Relaxed surfaces of TiZn3Pt10Ni2 (P4/mmm)

Miller indices refer to the conventional cell with roughly a = 5.5 Å, c = 7.5 Å. A slab's termination, or an adsorbate's site, needn't be the most stable one. Unless it was free, the lattice is the bulk crystal's, which may come from another functional.

A (101) slab (8 Ni, 40 Pt, 4 Ti and 12 Zn atoms), relaxed in RPBE with the first 32 atoms held:
64
Lattice="5.5989 0 0 0 18.8882 0 0 0 21.5513" pbc="T T F"
Pt 1.394 5.36 9.613
Pt 4.205 5.36 9.613
Pt 1.394 14.805 9.613
Pt 4.205 14.805 9.613
Pt 1.394 0.764 9.692
Pt 4.205 0.764 9.692
Zn 0 3.062 9.653
Ni 2.799 3.062 9.653
Pt 0 7.784 9.653
Zn 2.799 7.784 9.653
Pt 1.394 10.208 9.692
Pt 4.205 10.208 9.692
Zn 0 12.506 9.653
Ni 2.799 12.506 9.653
Pt 0 17.229 9.653
Zn 2.799 17.229 9.653
Ni 0 1.403 11.907
Zn 2.799 1.403 11.907
Pt 1.394 3.707 11.859
Pt 4.205 3.707 11.859
Ti 0 6.125 11.907
Pt 2.799 6.125 11.907
Ni 0 10.847 11.907
Zn 2.799 10.847 11.907
Pt 1.394 13.151 11.859
Pt 4.205 13.151 11.859
Ti 0 15.569 11.907
Pt 2.799 15.569 11.907
Pt 1.394 8.542 11.956
Pt 4.205 8.542 11.956
Pt 1.394 17.986 11.956
Pt 4.205 17.986 11.956
Pt 2.799 0.027 7.344
Zn 2.799 4.748 7.262
Pt 2.799 9.471 7.344
Zn 2.799 14.192 7.262
Pt 1.416 7.106 7.387
Pt 4.183 7.106 7.387
Pt 1.416 16.55 7.387
Pt 4.183 16.55 7.387
Ti 0 0.038 7.533
Pt 1.395 2.453 7.467
Pt 4.204 2.453 7.467
Ni 0 4.759 7.481
Ti 0 9.482 7.533
Pt 1.395 11.897 7.467
Pt 4.204 11.897 7.467
Ni 0 14.203 7.481
Pt 1.405 2.015 14.07
Pt 4.194 2.015 14.07
Ni 2.799 9.194 14.05
Pt 1.405 11.459 14.07
Pt 4.194 11.459 14.07
Ni 2.799 18.638 14.05
Zn 2.799 4.446 14.229
Pt 0 4.48 14.161
Pt 1.386 6.858 14.161
Pt 4.213 6.858 14.161
Pt 0 13.924 14.161
Zn 2.799 13.89 14.229
Pt 1.386 16.302 14.161
Pt 4.213 16.302 14.161
Zn 0 9.193 14.273
Zn 0 18.637 14.273

A (101) slab (8 Ni, 40 Pt, 4 Ti and 12 Zn atoms), relaxed in RPBE with the first 32 atoms held:
64
Lattice="5.5989 0 0 0 18.8882 0 0 0 21.5513" pbc="T T F"
Zn 2.799 4.748 6.012
Zn 2.799 14.192 6.012
Pt 2.799 0.027 6.094
Pt 1.416 7.106 6.137
Pt 4.183 7.106 6.137
Pt 2.799 9.471 6.094
Pt 1.416 16.55 6.137
Pt 4.183 16.55 6.137
Pt 1.395 2.453 6.217
Pt 4.204 2.453 6.217
Ni 0 4.759 6.231
Pt 1.395 11.897 6.217
Pt 4.204 11.897 6.217
Ni 0 14.203 6.231
Ti 0 0.038 6.283
Ti 0 9.482 6.283
Pt 1.394 0.764 8.442
Pt 4.205 0.764 8.442
Zn 0 3.062 8.403
Ni 2.799 3.062 8.403
Pt 1.394 5.36 8.363
Pt 4.205 5.36 8.363
Pt 0 7.784 8.403
Zn 2.799 7.784 8.403
Pt 1.394 10.208 8.442
Pt 4.205 10.208 8.442
Zn 0 12.506 8.403
Ni 2.799 12.506 8.403
Pt 1.394 14.805 8.363
Pt 4.205 14.805 8.363
Pt 0 17.229 8.403
Zn 2.799 17.229 8.403
Ni 0 1.41 10.638
Zn 2.799 1.428 10.645
Pt 1.398 3.734 10.586
Pt 4.201 3.734 10.586
Pt 2.799 6.14 10.62
Ni 0 10.854 10.638
Zn 2.799 10.872 10.645
Pt 1.398 13.178 10.586
Pt 4.201 13.178 10.586
Pt 2.799 15.584 10.62
Ti 0 6.105 10.746
Pt 1.382 8.559 10.679
Pt 4.217 8.559 10.679
Ti 0 15.549 10.746
Pt 1.382 18.003 10.679
Pt 4.217 18.003 10.679
Pt 1.404 2.036 12.8
Pt 4.195 2.036 12.8
Ni 2.799 9.216 12.767
Pt 1.404 11.48 12.8
Pt 4.195 11.48 12.8
Ni 2.799 18.66 12.767
Pt 0 4.495 12.916
Pt 1.393 6.885 12.907
Pt 4.206 6.885 12.907
Pt 0 13.939 12.916
Pt 1.393 16.329 12.907
Pt 4.206 16.329 12.907
Zn 2.799 4.469 12.964
Zn 0 9.213 13.007
Zn 2.799 13.913 12.964
Zn 0 18.657 13.007

A (101) slab with H added as an adsorbate (1 H, 8 Ni, 40 Pt, 4 Ti and 12 Zn atoms, net moment 0.1 μB), relaxed in RPBE with the first 32 atoms held:
65
Lattice="5.5989 0 0 0 18.8882 0 0 0 21.5513" pbc="T T F"
Zn 0 9.193 6.028
Zn 0 18.637 6.028
Zn 2.799 4.446 6.073
Pt 0 4.48 6.14
Pt 1.386 6.858 6.14
Pt 4.213 6.858 6.14
Pt 0 13.924 6.14
Zn 2.799 13.89 6.073
Pt 1.386 16.302 6.14
Pt 4.213 16.302 6.14
Pt 1.405 2.015 6.231
Pt 4.194 2.015 6.231
Pt 1.405 11.459 6.231
Pt 4.194 11.459 6.231
Ni 2.799 9.194 6.251
Ni 2.799 18.638 6.251
Pt 1.394 8.542 8.346
Pt 4.205 8.542 8.346
Pt 1.394 17.986 8.346
Pt 4.205 17.986 8.346
Ni 0 1.403 8.394
Zn 2.799 1.403 8.394
Pt 1.394 3.707 8.442
Pt 4.205 3.707 8.442
Ti 0 6.125 8.394
Pt 2.799 6.125 8.394
Ni 0 10.847 8.394
Zn 2.799 10.847 8.394
Pt 1.394 13.151 8.442
Pt 4.205 13.151 8.442
Ti 0 15.569 8.394
Pt 2.799 15.569 8.394
Pt 1.404 0.748 10.595
Pt 4.195 0.738 10.595
Zn 5.597 3.047 10.632
Ni 2.797 3.055 10.614
Pt 0.002 7.77 10.625
Pt 1.403 10.197 10.58
Pt 4.199 10.198 10.581
Zn 0.004 12.498 10.636
Ni 2.798 12.505 10.618
Pt 0.011 17.216 10.627
Pt 1.407 5.34 10.68
Pt 4.192 5.339 10.68
Zn 2.801 7.786 10.657
Pt 1.41 14.794 10.686
Pt 4.194 14.786 10.675
Zn 2.797 17.235 10.664
Ti 5.575 0.056 12.74
Ti 0 9.479 12.744
Pt 1.394 2.46 12.808
Pt 4.203 2.453 12.81
Ni 5.596 4.762 12.804
Pt 1.396 11.881 12.814
Pt 4.203 11.89 12.812
Ni 0.004 14.183 12.8
Pt 1.416 7.105 12.899
Pt 4.188 7.104 12.9
Pt 2.806 9.468 12.94
Pt 1.419 16.517 12.927
Pt 4.2 16.525 12.881
Pt 2.83 0.047 13
Zn 2.803 4.748 13.037
Zn 2.802 14.179 13.036
H 1.81 17.881 14.029

A (101) slab with H added as an adsorbate (1 H, 8 Ni, 40 Pt, 4 Ti and 12 Zn atoms, net moment 0.2 μB), relaxed in RPBE with the first 32 atoms held:
65
Lattice="5.5989 0 0 0 18.8882 0 0 0 21.5513" pbc="T T F"
Zn 0 9.193 6.028
Zn 0 18.637 6.028
Zn 2.799 4.446 6.073
Pt 0 4.48 6.14
Pt 1.386 6.858 6.14
Pt 4.213 6.858 6.14
Pt 0 13.924 6.14
Zn 2.799 13.89 6.073
Pt 1.386 16.302 6.14
Pt 4.213 16.302 6.14
Pt 1.405 2.015 6.231
Pt 4.194 2.015 6.231
Pt 1.405 11.459 6.231
Pt 4.194 11.459 6.231
Ni 2.799 9.194 6.251
Ni 2.799 18.638 6.251
Pt 1.394 8.542 8.346
Pt 4.205 8.542 8.346
Pt 1.394 17.986 8.346
Pt 4.205 17.986 8.346
Ni 0 1.403 8.394
Zn 2.799 1.403 8.394
Pt 1.394 3.707 8.442
Pt 4.205 3.707 8.442
Ti 0 6.125 8.394
Pt 2.799 6.125 8.394
Ni 0 10.847 8.394
Zn 2.799 10.847 8.394
Pt 1.394 13.151 8.442
Pt 4.205 13.151 8.442
Ti 0 15.569 8.394
Pt 2.799 15.569 8.394
Pt 1.401 0.771 10.585
Pt 4.198 0.771 10.585
Ni 2.799 3.06 10.629
Pt 0 7.775 10.622
Pt 1.402 10.2 10.581
Pt 4.197 10.2 10.581
Zn 0 12.5 10.638
Ni 2.799 12.507 10.616
Pt 0 17.226 10.624
Zn 0 3.053 10.668
Pt 1.405 5.34 10.681
Pt 4.194 5.34 10.681
Zn 2.799 7.788 10.652
Pt 1.406 14.79 10.679
Pt 4.193 14.79 10.679
Zn 2.799 17.238 10.651
Ti 0 0.025 12.737
Ti 0 9.488 12.744
Ni 0 4.786 12.831
Pt 1.397 11.895 12.812
Pt 4.202 11.895 12.812
Ni 0 14.203 12.807
Pt 2.799 0.023 12.92
Pt 1.411 2.455 12.88
Pt 4.188 2.455 12.88
Pt 1.413 7.115 12.892
Pt 4.186 7.115 12.892
Pt 2.799 9.476 12.94
Pt 1.414 16.548 12.896
Pt 4.185 16.548 12.896
Zn 2.799 4.76 13.043
Zn 2.799 14.19 13.035
H 0 3.023 13.836

A (101) slab with H added as an adsorbate (1 H, 8 Ni, 40 Pt, 4 Ti and 12 Zn atoms, net moment 0.3 μB), relaxed in RPBE with the first 32 atoms held:
65
Lattice="5.5989 0 0 0 18.8882 0 0 0 21.5513" pbc="T T F"
Zn 0 9.193 6.028
Zn 0 18.637 6.028
Zn 2.799 4.446 6.073
Pt 0 4.48 6.14
Pt 1.386 6.858 6.14
Pt 4.213 6.858 6.14
Pt 0 13.924 6.14
Zn 2.799 13.89 6.073
Pt 1.386 16.302 6.14
Pt 4.213 16.302 6.14
Pt 1.405 2.015 6.231
Pt 4.194 2.015 6.231
Pt 1.405 11.459 6.231
Pt 4.194 11.459 6.231
Ni 2.799 9.194 6.251
Ni 2.799 18.638 6.251
Pt 1.394 8.542 8.346
Pt 4.205 8.542 8.346
Pt 1.394 17.986 8.346
Pt 4.205 17.986 8.346
Ni 0 1.403 8.394
Zn 2.799 1.403 8.394
Pt 1.394 3.707 8.442
Pt 4.205 3.707 8.442
Ti 0 6.125 8.394
Pt 2.799 6.125 8.394
Ni 0 10.847 8.394
Zn 2.799 10.847 8.394
Pt 1.394 13.151 8.442
Pt 4.205 13.151 8.442
Ti 0 15.569 8.394
Pt 2.799 15.569 8.394
Pt 1.41 0.727 10.608
Pt 4.189 0.727 10.608
Zn 0 3.035 10.628
Ni 2.799 3.046 10.613
Pt 0 7.767 10.626
Pt 1.401 10.193 10.581
Pt 4.198 10.193 10.581
Zn 0 12.491 10.637
Ni 2.799 12.499 10.617
Pt 0 17.211 10.626
Zn 2.799 17.233 10.647
Pt 1.408 5.336 10.68
Pt 4.191 5.336 10.68
Zn 2.799 7.782 10.656
Pt 1.407 14.781 10.68
Pt 4.192 14.781 10.68
Ti 0 0.055 12.743
Ti 0 9.481 12.745
Pt 1.399 2.463 12.806
Pt 4.2 2.463 12.806
Ni 0 4.758 12.801
Pt 1.397 11.886 12.812
Pt 4.202 11.886 12.812
Ni 0 14.189 12.801
Pt 1.413 7.104 12.9
Pt 4.186 7.104 12.9
Pt 2.799 9.467 12.939
Pt 1.422 16.533 12.884
Pt 4.177 16.533 12.884
Zn 2.799 4.753 13.045
Zn 2.799 14.18 13.042
Pt 2.799 0.048 13.078
H 2.799 18.606 14.618

A (101) slab with OH added as an adsorbate (1 H, 8 Ni, 1 O, 40 Pt, 4 Ti and 12 Zn atoms), relaxed in RPBE with the first 32 atoms held:
66
Lattice="5.5989 0 0 0 18.8882 0 0 0 21.5513" pbc="T T F"
Zn 0 9.193 6.028
Zn 0 18.637 6.028
Zn 2.799 4.446 6.073
Pt 0 4.48 6.14
Pt 1.386 6.858 6.14
Pt 4.213 6.858 6.14
Pt 0 13.924 6.14
Zn 2.799 13.89 6.073
Pt 1.386 16.302 6.14
Pt 4.213 16.302 6.14
Pt 1.405 2.015 6.231
Pt 4.194 2.015 6.231
Pt 1.405 11.459 6.231
Pt 4.194 11.459 6.231
Ni 2.799 9.194 6.251
Ni 2.799 18.638 6.251
Pt 1.394 8.542 8.346
Pt 4.205 8.542 8.346
Pt 1.394 17.986 8.346
Pt 4.205 17.986 8.346
Ni 0 1.403 8.394
Zn 2.799 1.403 8.394
Pt 1.394 3.707 8.442
Pt 4.205 3.707 8.442
Ti 0 6.125 8.394
Pt 2.799 6.125 8.394
Ni 0 10.847 8.394
Zn 2.799 10.847 8.394
Pt 1.394 13.151 8.442
Pt 4.205 13.151 8.442
Ti 0 15.569 8.394
Pt 2.799 15.569 8.394
Pt 4.214 0.743 10.584
Pt 1.393 0.75 10.565
Zn 5.598 3.049 10.617
Ni 2.799 3.051 10.606
Pt 0 7.769 10.629
Pt 1.401 10.192 10.582
Pt 4.197 10.192 10.583
Ni 2.799 12.497 10.615
Zn 5.598 12.487 10.638
Pt 0.001 17.218 10.607
Zn 2.797 17.228 10.627
Pt 1.408 5.342 10.677
Pt 4.19 5.342 10.677
Zn 2.799 7.786 10.659
Pt 1.403 14.774 10.676
Pt 4.193 14.775 10.676
Ti 5.598 9.478 12.748
Pt 1.398 2.465 12.773
Pt 4.191 2.465 12.773
Ni 5.596 4.762 12.792
Pt 1.395 11.879 12.813
Pt 4.201 11.878 12.814
Ni 5.596 14.179 12.806
Pt 2.782 0 12.858
Pt 1.412 7.098 12.903
Pt 4.185 7.099 12.903
Pt 2.797 9.461 12.942
Pt 1.407 16.512 12.862
Pt 4.177 16.514 12.858
Zn 2.798 4.748 13.038
Zn 2.797 14.17 13.038
Ti 5.597 0.035 13.139
O 5.511 0.164 14.94
H 4.809 0.323 15.589

A (101) slab (8 Ni, 40 Pt, 4 Ti and 12 Zn atoms), relaxed in RPBE with the first 32 atoms held:
64
Lattice="5.5989 0 0 0 18.8882 0 0 0 21.5513" pbc="T T F"
Zn 0 9.193 6.028
Zn 0 18.637 6.028
Zn 2.799 4.446 6.073
Pt 0 4.48 6.14
Pt 1.386 6.858 6.14
Pt 4.213 6.858 6.14
Pt 0 13.924 6.14
Zn 2.799 13.89 6.073
Pt 1.386 16.302 6.14
Pt 4.213 16.302 6.14
Pt 1.405 2.015 6.231
Pt 4.194 2.015 6.231
Pt 1.405 11.459 6.231
Pt 4.194 11.459 6.231
Ni 2.799 9.194 6.251
Ni 2.799 18.638 6.251
Pt 1.394 8.542 8.346
Pt 4.205 8.542 8.346
Pt 1.394 17.986 8.346
Pt 4.205 17.986 8.346
Ni 0 1.403 8.394
Zn 2.799 1.403 8.394
Pt 1.394 3.707 8.442
Pt 4.205 3.707 8.442
Ti 0 6.125 8.394
Pt 2.799 6.125 8.394
Ni 0 10.847 8.394
Zn 2.799 10.847 8.394
Pt 1.394 13.151 8.442
Pt 4.205 13.151 8.442
Ti 0 15.569 8.394
Pt 2.799 15.569 8.394
Pt 1.401 0.753 10.581
Pt 4.198 0.753 10.581
Zn 0 3.052 10.638
Ni 2.799 3.059 10.615
Pt 0 7.771 10.626
Pt 1.401 10.197 10.582
Pt 4.198 10.197 10.582
Zn 0 12.497 10.638
Ni 2.799 12.504 10.616
Pt 0 17.215 10.626
Pt 1.407 5.341 10.68
Pt 4.192 5.341 10.68
Zn 2.799 7.788 10.658
Pt 1.407 14.785 10.681
Pt 4.191 14.785 10.681
Zn 2.799 17.232 10.658
Ti 0.001 0.035 12.745
Ti 0 9.481 12.745
Pt 1.397 2.444 12.812
Pt 4.202 2.444 12.812
Ni 0 4.752 12.805
Pt 1.397 11.888 12.813
Pt 4.202 11.887 12.813
Ni 0 14.196 12.805
Pt 2.799 0.023 12.939
Pt 1.413 7.101 12.899
Pt 4.186 7.101 12.899
Pt 2.799 9.466 12.941
Pt 1.413 16.547 12.899
Pt 4.185 16.547 12.899
Zn 2.799 4.742 13.035
Zn 2.799 14.187 13.036
